Relaxed structures: In0.625Al0.375P/GaAs0.9375P0.0625 on GaAs(001)

Each layer is strained to the substrate's lattice, and an alloy is one quasirandom cell.

A superlattice of the two layers (Al7As23Ga24In17P25), relaxed in r2SCAN:
96
Lattice="7.9917 0 0 0 7.9917 0 0 0 34.257" pbc="T T T"
In 0.013 0.01 0.718
In 3.985 0.001 0.716
In 0.011 3.987 0.711
Al 3.985 3.995 0.693
P 2.114 3.992 2.124
P 5.879 3.993 2.081
P 5.995 0.002 2.215
P 1.999 0.002 2.256
In 2.04 2.036 3.729
In 5.956 2.038 3.672
In 2.038 5.955 3.724
In 5.958 5.953 3.666
P 7.967 2.111 5.174
P 7.967 5.88 5.172
P 4.028 1.999 5.292
P 4.028 5.992 5.287
Al 4.034 3.997 6.571
Al 7.948 3.996 6.567
Al 4.037 7.99 6.578
In 7.939 7.991 6.572
P 1.996 3.996 7.768
P 2.103 7.991 7.885
P 5.988 3.996 7.958
P 5.874 7.991 8.074
In 2.039 2.037 9.34
Al 5.958 2.032 9.34
In 2.039 5.954 9.342
Al 5.958 5.959 9.341
P 7.892 2 10.674
P 7.892 5.99 10.676
P 4.103 2.116 10.807
P 4.103 5.875 10.807
In 7.953 0 12.195
Al 4.035 3.995 12.236
In 7.952 3.995 12.206
In 4.035 7.991 12.202
P 2.091 3.995 13.584
P 1.995 0 13.67
P 5.898 3.995 13.673
P 5.997 0 13.759
In 2.017 2.02 15.167
In 5.979 2.02 15.231
In 2.015 5.971 15.167
In 5.98 5.97 15.23
P 0.019 2.016 16.718
P 0.019 5.976 16.719
P 3.979 2.003 16.754
P 3.979 5.989 16.754
Ga 0.009 0.001 17.997
Ga 3.987 0 18.034
Ga 0.01 3.995 18.03
Ga 3.988 3.996 18.046
As 1.988 0.002 19.432
As 6.004 0.002 19.414
As 1.994 3.994 19.447
As 6 3.994 19.428
Ga 1.991 1.995 20.84
Ga 6.002 1.995 20.828
Ga 1.994 5.997 20.834
Ga 5.998 5.996 20.821
As 3.999 1.996 22.226
As 3.999 5.996 22.224
As 7.989 5.995 22.232
As 7.989 1.997 22.252
Ga 3.998 0 23.627
Ga 3.998 3.996 23.626
Ga 7.99 4.007 23.644
Ga 7.99 7.981 23.645
As 2.005 4.005 25.038
As 5.987 4.005 25.04
As 2.006 7.983 25.034
As 5.986 7.983 25.037
Ga 1.998 1.996 26.422
Ga 5.993 1.996 26.422
Ga 2.042 5.997 26.457
Ga 5.949 5.997 26.457
As -0.001 1.991 27.825
As 3.996 1.997 27.813
As -0.001 6.003 27.82
P 3.996 5.996 27.807
Ga 3.997 4.045 29.159
Ga 7.99 4 29.207
Ga 3.997 7.943 29.166
Ga 7.99 7.989 29.241
As 2.012 4.008 30.576
As 5.979 4.008 30.583
As 2.028 7.982 30.606
As 5.963 7.982 30.613
Ga 2.033 2.012 31.982
Ga 5.958 2.012 31.992
Ga 2.018 5.982 32.005
Ga 5.973 5.982 32.016
As 0.005 1.996 33.325
As 3.989 2.087 33.436
As 3.989 5.905 33.441
As 0.005 5.996 33.356
